Relaxed structures: R-3m RbNdO2(10-14) on R-3c Al2O3(11-23)

3 cells of RbNdO2(10-14) on 2 of Al2O3(11-23), with [12-3-1] along [3-2-1-1]; the film is strained by −0.1% and −4.0% in the plane and +2.1% along its normal. The learned potential PET-MAD placed the film on the substrate, for up to three pairs of terminations. DFT then relaxed up to 6 Å on each side of the interface, with the rest of the substrate held and the rest of the film rigid, and the same atoms of each slab alone.

The interface (64 Al, 21 Nd, 138 O and 21 Rb atoms), relaxed in r2SCAN+rVV10:
244
Lattice="-2.9097 7.9246 0 -10.229 0 0 0 0 48" pbc="T T F"
Al -5.813 0.337 6.757
Al -0.699 0.337 6.757
O -7.489 0.616 6.766
O -2.375 0.616 6.766
O -6.798 3.357 6.926
O -1.683 3.357 6.926
O -9.153 3.881 7.037
O -4.039 3.881 7.037
O -11.247 5.739 6.951
O -6.132 5.739 6.951
Al -7.748 4.957 7.111
Al -2.634 4.957 7.111
O -8.63 6.601 7.183
O -3.515 6.601 7.183
O -9.819 1.463 7.264
O -4.705 1.463 7.264
Al -8.183 2.3 7.251
Al -3.068 2.3 7.251
Al -10.634 4.222 7.942
Al -5.519 4.222 7.942
Al -10.568 6.993 7.964
Al -5.453 6.993 7.964
O -7.453 4.918 8.935
O -2.339 4.918 8.935
Al -9.975 1.388 9.124
Al -4.86 1.388 9.124
O -8.221 2.165 9.093
O -3.106 2.165 9.093
O -11.852 7.645 9.072
O -6.737 7.645 9.072
O -6.328 0.231 9.197
O -1.214 0.231 9.197
O -9.946 5.72 9.239
O -4.831 5.72 9.239
Al -8.204 6.515 9.317
Al -3.09 6.515 9.317
O -10.776 3.009 9.411
O -5.661 3.009 9.411
Al -7.439 3.528 10.08
Al -2.324 3.528 10.08
Al -7.76 0.737 10.308
Al -2.645 0.737 10.308
O -9.59 1.24 10.973
O -4.476 1.24 10.973
O -8.905 4.016 11.131
O -3.791 4.016 11.131
Al -10.02 5.634 11.132
Al -4.905 5.634 11.132
O -8.23 6.443 11.131
O -3.115 6.443 11.131
O -7.023 2.07 11.365
O -1.909 2.07 11.365
Al -10.348 2.879 11.364
Al -5.233 2.879 11.364
O -11.462 4.497 11.365
O -6.348 4.497 11.365
O -10.787 7.27 11.534
O -5.673 7.27 11.534
Al -12.577 7.768 12.172
Al -7.463 7.768 12.172
Al -7.79 5.013 12.405
Al -2.676 5.013 12.405
O -9.58 5.512 13.043
O -4.466 5.512 13.043
O -5.995 0.361 13.211
O -0.881 0.361 13.211
Al -7.11 1.978 13.212
Al -1.996 1.978 13.212
O -10.435 2.788 13.211
O -5.32 2.788 13.211
O -8.553 0.841 13.446
O -3.438 0.841 13.446
O -12.138 6.339 13.446
O -7.023 6.339 13.446
Al -10.348 7.148 13.445
Al -5.233 7.148 13.445
O -7.878 3.615 13.615
O -2.763 3.615 13.615
Al -9.668 4.113 14.253
Al -4.553 4.113 14.253
Al -9.995 1.358 14.485
Al -4.881 1.358 14.485
O -6.671 1.856 15.123
O -1.556 1.856 15.123
O -11.11 4.63 15.292
O -5.995 4.63 15.292
Al -12.225 6.247 15.293
Al -7.11 6.247 15.293
O -10.435 7.057 15.292
O -5.32 7.057 15.292
O -9.228 2.683 15.526
O -4.114 2.683 15.526
Al -7.438 3.492 15.525
Al -2.323 3.492 15.525
O -8.553 5.11 15.526
O -3.438 5.11 15.526
O -12.992 7.884 15.695
O -7.878 7.884 15.695
Al -6.758 0.457 16.333
Al -1.643 0.457 16.333
Al -9.995 5.627 16.566
Al -4.881 5.627 16.566
O -11.785 6.125 17.204
O -6.671 6.125 17.204
O -8.2 0.974 17.373
O -3.086 0.974 17.373
Al -9.315 2.592 17.373
Al -4.201 2.592 17.373
O -7.525 3.401 17.373
O -2.411 3.401 17.373
O -10.753 1.457 17.605
O -5.641 1.46 17.597
O -9.201 6.937 17.577
O -4.096 6.941 17.587
Al -12.54 7.775 17.623
Al -7.421 7.78 17.615
O -10.075 4.222 17.78
O -4.959 4.225 17.781
Al -11.862 4.71 18.433
Al -6.761 4.721 18.417
Al -7.103 1.956 18.64
Al -1.967 1.985 18.674
O -8.88 2.452 19.347
O -3.774 2.454 19.353
Al -9.257 6.814 19.381
Al -4.164 6.84 19.395
O -8.196 5.228 19.494
O -3.085 5.256 19.489
O -12.64 7.693 19.497
O -7.512 7.678 19.478
O -7.097 0.519 19.729
O -11.432 3.288 19.724
O -6.296 3.272 19.683
Al -9.701 4.063 19.732
Al -4.525 4.09 19.695
O -10.722 5.731 19.664
O -5.608 5.71 19.681
O -2.017 0.538 19.756
Al -3.945 1.133 20.685
Al -9.08 1.172 20.711
Al -12.098 6.309 20.714
Al -6.987 6.289 20.739
O -8.816 6.782 21.446
Al -6.819 0.461 21.473
Al -1.715 0.472 21.509
Al -6.378 3.176 21.504
O -3.743 6.789 21.481
O -4.7 4.018 21.605
O -9.815 4.051 21.589
O -10.505 1.509 21.743
O -6.23 7.56 21.731
O -5.37 1.517 21.777
O -7.743 2.025 21.755
O -2.686 2.022 21.838
O -11.331 7.56 21.75
Al -1.204 3.171 21.88
O -2.033 4.913 21.934
O -7.149 4.805 21.96
Al -8.819 5.244 22.327
Al -3.727 5.255 22.338
O -1.311 3.186 23.835
Nd -3.674 2.585 24.003
O -9.115 5.619 24.006
Rb -8.793 2.564 24.099
O -3.678 5.283 24.103
Nd -11.459 5.542 24.242
Rb -0.875 0.231 24.372
Nd -5.966 0.189 24.489
Rb -6.321 5.565 24.46
O -5.985 2.508 24.646
O -3.701 0.468 24.656
O -11.21 7.807 24.789
O -3.664 2.978 26.634
O -11.528 5.447 26.602
O -6.072 0.19 26.776
Rb -11.153 2.606 26.842
Nd -5.985 2.63 26.994
Rb -8.715 5.166 26.988
Nd -3.596 5.24 27.069
Nd -11.352 7.891 27.065
Rb -3.332 0.071 27.215
O -8.354 2.34 27.336
O -5.93 5.005 27.339
O -3.473 7.626 27.322
O -8.462 0.013 29.456
O -6.022 2.655 29.456
O -3.582 5.296 29.456
Nd -8.399 2.388 29.737
Rb -3.287 2.384 29.738
Rb -11.076 5.025 29.738
Nd -5.959 5.029 29.737
Rb -8.637 7.667 29.738
Nd -3.519 7.671 29.737
O -10.775 2.118 30.021
O -8.335 4.76 30.021
O -5.896 7.401 30.021
O -8.417 2.495 32.158
O -5.977 5.136 32.158
O -3.538 7.778 32.158
Nd -10.794 2.228 32.439
Rb -5.682 2.224 32.44
Nd -8.354 4.869 32.439
Rb -3.243 4.865 32.44
Rb -11.032 7.507 32.44
Nd -5.915 7.511 32.439
O -2.941 1.958 32.723
O -10.731 4.6 32.723
O -8.291 7.241 32.723
O -10.812 2.335 34.86
O -8.373 4.976 34.86
O -5.933 7.618 34.86
Rb -8.078 2.063 35.142
Nd -2.96 2.068 35.141
Nd -10.749 4.709 35.141
Rb -5.638 4.705 35.142
Rb -3.198 7.346 35.142
Nd -8.31 7.351 35.141
O -5.337 1.798 35.425
O -2.897 4.44 35.425
O -10.686 7.081 35.425
O -3.028 2.128 37.607
O -10.817 4.77 37.607
O -8.377 7.411 37.607
Rb -10.525 1.912 37.932
Rb -8.085 4.554 37.932
Rb -5.645 7.195 37.932
Nd -5.357 1.864 37.957
Nd -2.917 4.505 37.957
Nd -10.706 7.147 37.957
O -7.747 1.653 38.246
O -5.307 4.295 38.246
O -2.867 6.936 38.246
O -5.47 1.982 40.371
O -3.03 4.623 40.371
O -10.819 7.265 40.371
Nd -7.891 1.801 40.598
Nd -5.451 4.443 40.598
Nd -3.012 7.084 40.598
O -10.188 1.491 40.742
O -7.748 4.132 40.742
O -5.309 6.774 40.742
Rb -2.732 1.767 41.059
Rb -10.522 4.408 41.059
Rb -8.082 7.05 41.059

The strained slab of R-3m RbNdO2(10-14) alone (21 Nd, 42 O and 21 Rb atoms), relaxed in r2SCAN+rVV10:
84
Lattice="-2.9097 7.9246 0 -10.229 0 0 0 0 30.72" pbc="T T F"
Rb -0.948 0.155 6.935
Rb -8.737 2.798 6.947
Rb -6.298 5.437 6.95
O -3.731 0.46 7.203
O -1.292 3.101 7.202
O -9.081 5.743 7.204
Nd -6.018 0.133 7.417
Nd -3.578 2.775 7.417
Nd -11.367 5.416 7.417
O -5.979 2.571 7.562
O -3.539 5.213 7.561
O -11.329 7.855 7.561
O -6.144 0.262 9.682
O -3.704 2.904 9.682
O -11.493 5.545 9.682
Nd -8.531 0.048 9.944
Nd -6.09 2.688 9.945
Nd -3.651 5.331 9.944
Rb -11.154 2.628 9.986
Rb -8.715 5.271 9.989
Rb -6.274 7.911 9.986
O -8.406 2.402 10.255
O -5.967 5.043 10.254
O -3.527 7.685 10.255
O -8.526 0.081 12.389
O -6.086 2.722 12.389
O -3.646 5.364 12.389
Nd -8.463 2.455 12.67
Rb -3.351 2.451 12.671
Rb -11.14 5.092 12.671
Nd -6.023 5.097 12.67
Rb -8.701 7.734 12.671
Nd -3.583 7.738 12.67
O -10.839 2.185 12.954
O -8.399 4.827 12.954
O -5.96 7.469 12.954
O -8.481 2.562 15.091
O -6.041 5.204 15.091
O -3.601 7.845 15.091
Nd -10.858 2.295 15.371
Rb -5.746 2.291 15.373
Nd -8.418 4.937 15.371
Rb -3.307 4.932 15.373
Rb -11.096 7.574 15.373
Nd -5.978 7.578 15.371
O -3.005 2.025 15.656
O -10.794 4.667 15.656
O -8.355 7.308 15.656
O -10.876 2.402 17.792
O -8.436 5.043 17.792
O -5.997 7.685 17.792
Rb -8.141 2.131 18.074
Nd -3.024 2.135 18.073
Nd -10.813 4.776 18.073
Rb -5.702 4.772 18.074
Nd -8.374 7.418 18.073
Rb -3.262 7.414 18.074
O -5.4 1.865 18.358
O -2.961 4.507 18.358
O -10.75 7.148 18.358
O -3.091 2.196 20.539
O -10.881 4.837 20.539
O -8.441 7.479 20.539
Nd -5.421 1.931 20.889
Rb -10.589 1.979 20.864
Rb -8.149 4.621 20.864
Nd -2.981 4.572 20.889
Nd -10.77 7.214 20.889
Rb -5.709 7.262 20.864
O -7.811 1.72 21.178
O -5.371 4.362 21.178
O -2.931 7.003 21.178
O -5.534 2.049 23.304
O -3.094 4.691 23.304
O -10.883 7.332 23.304
Nd -7.955 1.868 23.53
Nd -5.515 4.51 23.53
Nd -3.075 7.151 23.53
O -10.252 1.558 23.674
O -7.812 4.199 23.674
O -5.372 6.841 23.674
Rb -2.796 1.834 23.991
Rb -10.586 4.475 23.991
Rb -8.146 7.117 23.991
